Relaxed structures: Fm-3m Al(100) on R3c ZnSnO3(11-20)

11 cells of Al(100) on 2 of ZnSnO3(11-20), with [01-2] along [1-100]; the film is strained by +2.9% and −5.0% in the plane and +1.4% along its normal. The learned potential PET-MAD placed the film on the substrate, for up to three pairs of terminations. DFT then relaxed up to 6 Å on each side of the interface, with the rest of the substrate held and the rest of the film rigid, and the same atoms of each slab alone.

The interface (Al66O84Sn28Zn28), relaxed in r2SCAN+rVV10:
206
Lattice="-4.9836 7.6424 0 -6.1518 -7.6424 0 0 0 43.2" pbc="T T F"
O -7.378 -2.747 6.783
O -6.794 4.895 6.783
O -5.483 -5.591 7.091
O -4.899 2.051 7.091
O -9.091 -0.211 7.159
O -3.524 -0.211 7.159
Zn -6.304 -3.982 7.662
Zn -5.72 3.661 7.662
Zn -11.042 0.101 7.795
Zn -5.474 0.101 7.795
Sn -8.802 -2.081 7.909
Sn -3.234 -2.081 7.909
Sn -8.729 1.664 7.984
Sn -3.161 1.664 7.984
O -3.578 -4.064 8.608
O -5.183 -1.752 8.591
O -2.993 3.578 8.608
O -4.599 5.89 8.591
O -6.961 0.985 8.78
O -1.393 0.985 8.78
O -9.741 0.929 9.596
O -4.174 0.929 9.596
O -6.452 -4.088 9.711
O -7.958 -1.756 9.718
O -2.39 -1.756 9.718
O -5.868 3.554 9.711
Sn -6.05 -2.172 10.428
Sn -5.466 5.471 10.428
Sn -6.395 -5.968 10.495
Zn -8.609 -3.798 10.504
Sn -5.811 1.674 10.495
Zn -8.025 3.845 10.504
Zn -8.308 -0.022 10.554
Zn -2.74 -0.022 10.554
O -6.187 -0.266 11.225
O -0.62 -0.266 11.225
O -7.679 2.053 11.328
O -2.111 2.053 11.328
O -4.476 -2.858 11.52
O -3.892 4.785 11.52
O -7.264 -2.858 12.091
O -6.68 4.784 12.091
O -5.484 -5.588 12.283
O -4.9 2.055 12.283
O -8.957 -0.262 12.375
O -3.389 -0.262 12.375
Zn -5.86 -3.822 13.128
Sn -8.877 -2.158 13.128
Sn -3.309 -2.158 13.128
Zn -5.568 0 13.128
Zn -0.001 0 13.128
Sn -8.585 1.663 13.128
Sn -3.017 1.663 13.128
Zn -5.276 3.821 13.128
O -3.681 -4.083 13.88
O -3.097 3.559 13.88
O -5.192 -1.766 13.972
O -4.608 5.876 13.972
O -6.972 0.963 14.165
O -1.404 0.963 14.165
O -9.756 0.963 14.724
O -4.188 0.963 14.724
O -7.976 -1.766 14.917
O -2.408 -1.766 14.917
O -6.465 -4.083 15.009
O -5.881 3.559 15.009
Sn -6.385 -5.979 15.761
Zn -3.076 -3.822 15.761
Sn -6.093 -2.158 15.761
Zn -8.352 0 15.761
Zn -2.784 0 15.761
Sn -5.801 1.663 15.761
Zn -2.493 3.821 15.761
Sn -5.509 5.485 15.761
O -6.173 -0.262 16.514
O -0.605 -0.262 16.514
O -7.684 2.055 16.606
O -2.116 2.055 16.606
O -4.48 -2.858 16.799
O -3.896 4.784 16.799
O -7.264 -2.858 17.358
O -6.68 4.784 17.358
O -5.484 -5.588 17.551
O -8.957 -0.262 17.643
O -3.389 -0.262 17.643
O -4.9 2.055 17.551
Zn -5.86 -3.822 18.395
Sn -8.877 -2.158 18.395
Sn -3.309 -2.158 18.395
Zn -5.568 0 18.395
Zn -0.001 0 18.395
Sn -8.585 1.663 18.395
Sn -3.017 1.663 18.395
Zn -5.276 3.821 18.395
O -3.681 -4.083 19.148
O -3.097 3.559 19.148
O -5.192 -1.766 19.239
O -4.608 5.876 19.239
O -6.991 0.958 19.426
O -1.394 0.958 19.407
O -9.743 0.95 20.009
O -4.223 0.957 19.971
O -7.963 -1.771 20.167
O -2.44 -1.776 20.217
O -5.919 3.56 20.243
O -6.381 -4.072 20.262
Sn -6.375 -5.961 20.99
Zn -8.637 -3.751 20.997
Sn -6.063 -2.151 21.011
Zn -8.371 -0.032 21.045
Zn -2.792 0.019 20.994
Sn -5.852 1.684 20.984
Sn -5.52 5.427 21.049
Zn -3.141 -3.814 21.109
O -6.239 -0.248 21.736
O -2.116 2.068 21.717
O -0.665 -0.284 21.752
O -7.725 2.05 21.98
O -3.876 4.81 22.091
O -4.472 -2.801 22.231
O -7.261 -2.881 22.521
O -6.714 4.714 22.644
O -4.893 2.175 22.696
O -5.508 -5.593 22.835
O -9.045 -0.36 22.926
O -3.482 -0.083 22.898
Zn -5.827 -3.736 23.532
Zn -11.026 0.003 23.474
Zn -5.52 0.023 23.517
Sn -3.021 1.884 23.537
Sn -8.867 -2.257 23.7
Sn -3.194 -1.925 23.816
Sn -8.579 1.522 23.818
Zn -5.795 3.436 23.888
O -5.353 -1.648 24.544
O -6.576 1.305 24.548
O -4.694 5.956 24.949
O -3.756 -4.077 25.03
O -0.792 0.715 25.021
O -6.573 -4.127 25.4
Al -7.358 -5.597 26.117
Al -4.688 4.472 26.058
Al -7.834 -2.74 26.235
Al -7.337 3.987 26.221
Al -5.241 7.125 26.21
Al -5.527 -1.391 26.297
Al -6.354 1.283 26.321
Al -4.972 -4.259 26.391
Al -2.929 -0.84 26.512
Al -8.957 0.541 26.498
Al -3.778 1.848 26.453
Al -6.22 5.632 28.249
Al -5.68 -6.07 28.308
Al -3.889 -2.64 28.297
Al -9.793 -1.315 28.285
Al -7.233 -0.563 28.263
Al -8.044 2.294 28.306
Al -5.439 2.942 28.345
Al -2.846 3.646 28.266
Al -4.67 0.139 28.408
Al -2.071 0.839 28.418
Al -6.445 -3.304 28.498
Al -0.358 -0.247 30.338
Al -8.929 0.486 30.302
Al -6.367 1.184 30.325
Al -7.351 -5.062 30.398
Al -4.739 -4.396 30.379
Al -8.129 -2.27 30.385
Al -5.543 -1.578 30.378
Al -2.95 -0.92 30.355
Al -3.78 1.878 30.391
Al -7.135 3.976 30.357
Al -4.532 4.636 30.363
Al -5.635 -6.115 32.393
Al -6.435 -3.336 32.393
Al -3.851 -2.641 32.393
Al -9.818 -1.252 32.393
Al -7.234 -0.557 32.393
Al -4.651 0.138 32.393
Al -2.067 0.833 32.393
Al -8.034 2.222 32.393
Al -5.45 2.917 32.393
Al -2.867 3.612 32.393
Al -6.251 5.696 32.393
Al -7.331 -5.072 34.426
Al -4.747 -4.377 34.426
Al -8.131 -2.293 34.426
Al -5.547 -1.598 34.426
Al -2.963 -0.903 34.426
Al -0.379 -0.209 34.426
Al -8.931 0.486 34.426
Al -6.347 1.181 34.426
Al -3.763 1.876 34.426
Al -7.147 3.96 34.426
Al -4.563 4.655 34.426
Al -5.638 -6.116 36.471
Al -6.438 -3.337 36.471
Al -3.854 -2.642 36.471
Al -9.822 -1.253 36.471
Al -7.238 -0.558 36.471
Al -4.654 0.137 36.471
Al -2.07 0.831 36.471
Al -8.038 2.221 36.471
Al -5.454 2.916 36.471
Al -2.87 3.611 36.471
Al -6.254 5.695 36.471

The strained slab of Fm-3m Al(100) alone (Al66), relaxed in r2SCAN+rVV10:
66
Lattice="-4.9836 7.6424 0 -6.1518 -7.6424 0 0 0 24" pbc="T T F"
Al -7.324 -5.056 6.949
Al -4.74 -4.361 6.949
Al -8.124 -2.276 6.949
Al -5.54 -1.583 6.949
Al -2.956 -0.888 6.949
Al -0.372 -0.194 6.949
Al -8.924 0.503 6.949
Al -6.339 1.196 6.949
Al -3.756 1.891 6.949
Al -7.139 3.975 6.949
Al -4.556 4.67 6.949
Al -5.631 -6.099 8.986
Al -6.431 -3.32 8.986
Al -3.847 -2.625 8.986
Al -9.815 -1.235 8.986
Al -7.231 -0.541 8.986
Al -4.647 0.154 8.986
Al -2.063 0.849 8.986
Al -8.031 2.239 8.986
Al -5.447 2.933 8.986
Al -2.863 3.628 8.986
Al -6.247 5.712 8.986
Al -7.322 -5.057 11.003
Al -4.738 -4.362 11.003
Al -8.122 -2.278 11.003
Al -5.538 -1.583 11.003
Al -2.954 -0.888 11.003
Al -0.37 -0.194 11.003
Al -8.922 0.501 11.003
Al -6.338 1.196 11.003
Al -3.754 1.891 11.003
Al -7.138 3.975 11.003
Al -4.554 4.67 11.003
Al -5.629 -6.099 13.015
Al -6.429 -3.32 13.015
Al -3.845 -2.625 13.015
Al -9.812 -1.236 13.015
Al -7.228 -0.541 13.015
Al -4.645 0.154 13.015
Al -2.061 0.849 13.015
Al -8.028 2.238 13.015
Al -5.444 2.933 13.015
Al -2.861 3.628 13.015
Al -6.245 5.712 13.015
Al -7.325 -5.056 15.048
Al -4.741 -4.361 15.048
Al -8.125 -2.277 15.048
Al -5.541 -1.582 15.048
Al -2.957 -0.887 15.048
Al -0.373 -0.193 15.048
Al -8.925 0.502 15.048
Al -6.341 1.197 15.048
Al -3.757 1.892 15.048
Al -7.141 3.976 15.048
Al -4.557 4.671 15.048
Al -5.632 -6.1 17.093
Al -6.432 -3.321 17.093
Al -3.848 -2.627 17.093
Al -9.816 -1.237 17.093
Al -7.232 -0.542 17.093
Al -4.648 0.153 17.093
Al -2.064 0.847 17.093
Al -8.032 2.237 17.093
Al -5.448 2.931 17.093
Al -2.864 3.626 17.093
Al -6.248 5.711 17.093
